Relaxed structures: P2/c ScTaO4(010) on Cmcm CaSO4(010)

2 cells of ScTaO4(010) on 1 of CaSO4(010), with [101] along [100]; the film is strained by +2.6% and −3.9% in the plane and +0.3% along its normal. The learned potential PET-MAD placed the film on the substrate, for up to three pairs of terminations. DFT then relaxed up to 6 Å on each side of the interface, with the rest of the substrate held and the rest of the film rigid, and the same atoms of each slab alone.

The interface (12 Ca, 112 O, 12 S, 16 Sc and 16 Ta atoms), relaxed in r2SCAN+rVV10:
168
Lattice="6.9452 0 0 0 6.9712 0 0 0 56" pbc="T T F"
O 2.242 1.742 7.447
O 4.696 1.746 7.438
S 3.472 1.742 8.244
Ca 6.942 1.737 8.325
O 0.01 4.022 8.533
O 0 6.422 8.528
O 3.478 0.542 9.15
O 3.475 2.939 9.153
S 0.001 5.223 9.375
Ca 3.47 5.225 9.644
O 1.187 5.23 10.285
O 5.753 5.22 10.276
O 1.19 1.741 10.521
O 5.757 1.74 10.522
Ca 3.472 1.741 11.329
S 0.001 1.742 11.398
O 3.473 4.044 11.732
O 3.473 6.409 11.729
O 0.001 0.558 12.283
O 0.002 2.925 12.282
Ca 0 5.228 12.576
S 3.473 5.227 12.621
O 2.284 5.228 13.488
O 4.661 5.228 13.488
O 2.284 1.743 13.621
O 4.661 1.743 13.621
Ca 0 1.743 14.477
S 3.473 1.743 14.494
O 0 4.049 14.82
O 0 6.408 14.82
O 3.473 0.563 15.378
O 3.473 2.922 15.378
S 0 5.228 15.704
Ca 3.473 5.228 15.721
O 1.188 5.228 16.578
O 5.757 5.228 16.578
O 1.188 1.743 16.711
O 5.757 1.743 16.711
S 0 1.743 17.584
Ca 3.473 1.743 17.568
O 3.473 4.049 17.91
O 3.473 6.408 17.91
O 0 0.563 18.468
O 0 2.922 18.468
Ca 0 5.228 18.811
S 3.473 5.228 18.794
O 2.284 5.228 19.668
O 4.661 5.228 19.668
O 2.284 1.743 19.801
O 4.661 1.743 19.801
Ca 0 1.743 20.679
S 3.473 1.743 20.67
O 0.014 4.047 20.996
O 6.931 6.41 20.995
O 3.458 0.561 21.567
O 3.488 2.924 21.567
S 0.001 5.229 21.889
Ca 3.473 5.228 21.904
O 5.751 5.203 22.758
O 1.196 5.255 22.757
O 5.754 1.597 22.877
O 1.192 1.886 22.872
Ca 3.472 1.742 23.654
S 0.002 1.743 23.768
O 3.254 4.052 24.146
O 3.694 6.403 24.147
O 0.182 0.551 24.598
O 6.772 2.938 24.595
S 3.474 5.227 25.015
Ca 0.002 5.229 25.087
O 4.684 4.966 25.84
O 2.265 5.488 25.841
O 3.845 0.366 27.094
O 3.105 3.115 27.092
O 0.144 3.784 27.125
O 6.806 6.669 27.125
Sc 5.056 3.493 27.619
Sc 1.894 6.958 27.619
Ta 5.297 0.002 28.198
Ta 1.653 3.479 28.197
O 1.373 1.603 28.709
O 5.579 1.878 28.71
O 4.878 5.108 28.727
O 2.073 5.344 28.728
O 3.803 0.117 29.854
O 3.151 3.363 29.853
O 0.368 3.6 29.912
O 6.585 6.851 29.912
Ta 0.004 1.74 30.382
Ta 3.477 5.225 30.368
Sc 3.477 1.74 31.079
Sc 0.004 5.226 31.109
O 1.47 1.372 31.508
O 5.484 2.107 31.509
O 4.935 4.861 31.51
O 2.019 5.589 31.511
O 3.757 0.364 32.778
O 3.198 3.114 32.78
O 0.284 3.85 32.778
O 6.671 6.6 32.78
Sc 5.213 3.483 33.181
Sc 1.74 6.968 33.181
Ta 1.74 3.484 33.928
Ta 5.213 6.97 33.928
O 1.391 1.616 34.409
O 5.564 1.866 34.409
O 4.864 5.102 34.409
O 2.092 5.352 34.409
O 3.828 0.123 35.563
O 3.126 3.359 35.564
O 0.355 3.609 35.563
O 6.599 6.844 35.564
Ta 0.004 1.742 36.045
Ta 3.476 5.227 36.045
Sc 3.475 1.741 36.791
Sc 0.002 5.226 36.791
O 1.462 1.369 37.192
O 5.491 2.109 37.192
O 4.935 4.855 37.192
O 2.018 5.595 37.192
O 3.757 0.364 38.469
O 3.198 3.114 38.471
O 0.284 3.85 38.469
O 6.671 6.6 38.471
Sc 5.213 3.483 38.873
Sc 1.74 6.968 38.873
Ta 1.74 3.484 39.619
Ta 5.213 6.97 39.619
O 1.391 1.616 40.1
O 5.564 1.866 40.1
O 4.864 5.102 40.1
O 2.092 5.352 40.1
O 3.828 0.123 41.254
O 3.126 3.359 41.255
O 0.355 3.609 41.254
O 6.599 6.844 41.255
Ta 0.004 1.742 41.736
Ta 3.476 5.227 41.736
Sc 3.475 1.741 42.482
Sc 0.002 5.226 42.482
O 1.462 1.369 42.883
O 5.491 2.109 42.883
O 4.935 4.855 42.883
O 2.018 5.595 42.883
O 3.751 0.354 44.135
O 3.202 3.123 44.138
O 0.278 3.84 44.135
O 6.675 6.609 44.138
Sc 5.214 3.482 44.574
Sc 1.741 6.968 44.574
Ta 1.739 3.482 45.266
Ta 5.212 6.967 45.266
O 1.412 1.63 45.783
O 5.532 1.85 45.783
O 4.885 5.116 45.783
O 2.059 5.335 45.783
O 3.767 0.11 46.907
O 3.17 3.37 46.914
O 0.295 3.596 46.907
O 6.642 6.856 46.914
Ta 6.941 1.741 47.482
Ta 3.469 5.227 47.482
Sc 3.468 1.737 47.96
Sc 6.94 5.223 47.96
O 1.508 1.585 48.565
O 5.429 1.901 48.563
O 4.98 5.071 48.565
O 1.957 5.387 48.563

The strained slab of P2/c ScTaO4(010) alone (64 O, 16 Sc and 16 Ta atoms), relaxed in r2SCAN+rVV10:
96
Lattice="6.9452 0 0 0 6.9712 0 0 0 34.56" pbc="T T F"
O 3.709 0.161 6.544
O 3.25 3.317 6.544
O 0.237 3.646 6.544
O 6.723 6.802 6.544
Sc 5.216 3.48 7.129
Sc 1.743 6.965 7.129
Ta 1.743 3.481 7.627
Ta 5.216 6.967 7.627
O 1.442 1.619 8.191
O 5.519 1.857 8.192
O 4.915 5.104 8.191
O 2.046 5.342 8.192
O 3.812 0.107 9.328
O 3.151 3.369 9.327
O 0.339 3.593 9.328
O 6.624 6.855 9.327
Ta 0.01 1.738 9.835
Ta 3.483 5.223 9.835
Sc 3.483 1.739 10.537
Sc 0.011 5.224 10.537
O 1.472 1.377 10.966
O 5.494 2.098 10.967
O 4.945 4.863 10.966
O 2.021 5.583 10.967
O 3.763 0.362 12.226
O 3.205 3.113 12.228
O 0.291 3.848 12.226
O 6.677 6.598 12.228
Sc 5.219 3.481 12.63
Sc 1.747 6.967 12.63
Ta 1.747 3.483 13.376
Ta 5.22 6.968 13.376
O 1.397 1.615 13.857
O 5.571 1.864 13.857
O 4.87 5.1 13.857
O 2.098 5.35 13.857
O 3.834 0.121 15.011
O 3.133 3.357 15.012
O 0.362 3.607 15.011
O 6.605 6.842 15.012
Ta 0.01 1.74 15.493
Ta 3.483 5.225 15.493
Sc 3.481 1.739 16.239
Sc 0.008 5.224 16.239
O 1.469 1.367 16.64
O 5.497 2.108 16.64
O 4.941 4.853 16.64
O 2.025 5.593 16.64
O 3.763 0.362 17.918
O 3.205 3.113 17.919
O 0.291 3.848 17.918
O 6.677 6.598 17.919
Sc 5.219 3.481 18.321
Sc 1.747 6.967 18.321
Ta 1.747 3.483 19.067
Ta 5.22 6.968 19.067
O 1.397 1.615 19.548
O 5.571 1.864 19.549
O 4.87 5.1 19.548
O 2.098 5.35 19.549
O 3.834 0.121 20.702
O 3.133 3.357 20.704
O 0.362 3.607 20.702
O 6.605 6.842 20.704
Ta 0.01 1.74 21.184
Ta 3.483 5.225 21.184
Sc 3.481 1.739 21.93
Sc 0.008 5.224 21.93
O 1.469 1.367 22.331
O 5.497 2.108 22.332
O 4.941 4.853 22.331
O 2.025 5.593 22.332
O 3.757 0.352 23.583
O 3.209 3.121 23.587
O 0.285 3.838 23.583
O 6.681 6.607 23.587
Sc 5.22 3.48 24.022
Sc 1.747 6.966 24.022
Ta 1.746 3.48 24.714
Ta 5.218 6.965 24.714
O 1.418 1.628 25.231
O 5.538 1.848 25.231
O 4.891 5.114 25.231
O 2.065 5.334 25.231
O 3.774 0.108 26.355
O 3.176 3.368 26.362
O 0.301 3.594 26.355
O 6.649 6.854 26.362
Ta 0.002 1.74 26.931
Ta 3.475 5.225 26.931
Sc 3.474 1.736 27.408
Sc 0.001 5.221 27.408
O 1.514 1.583 28.013
O 5.436 1.899 28.012
O 4.987 5.069 28.013
O 1.963 5.385 28.012
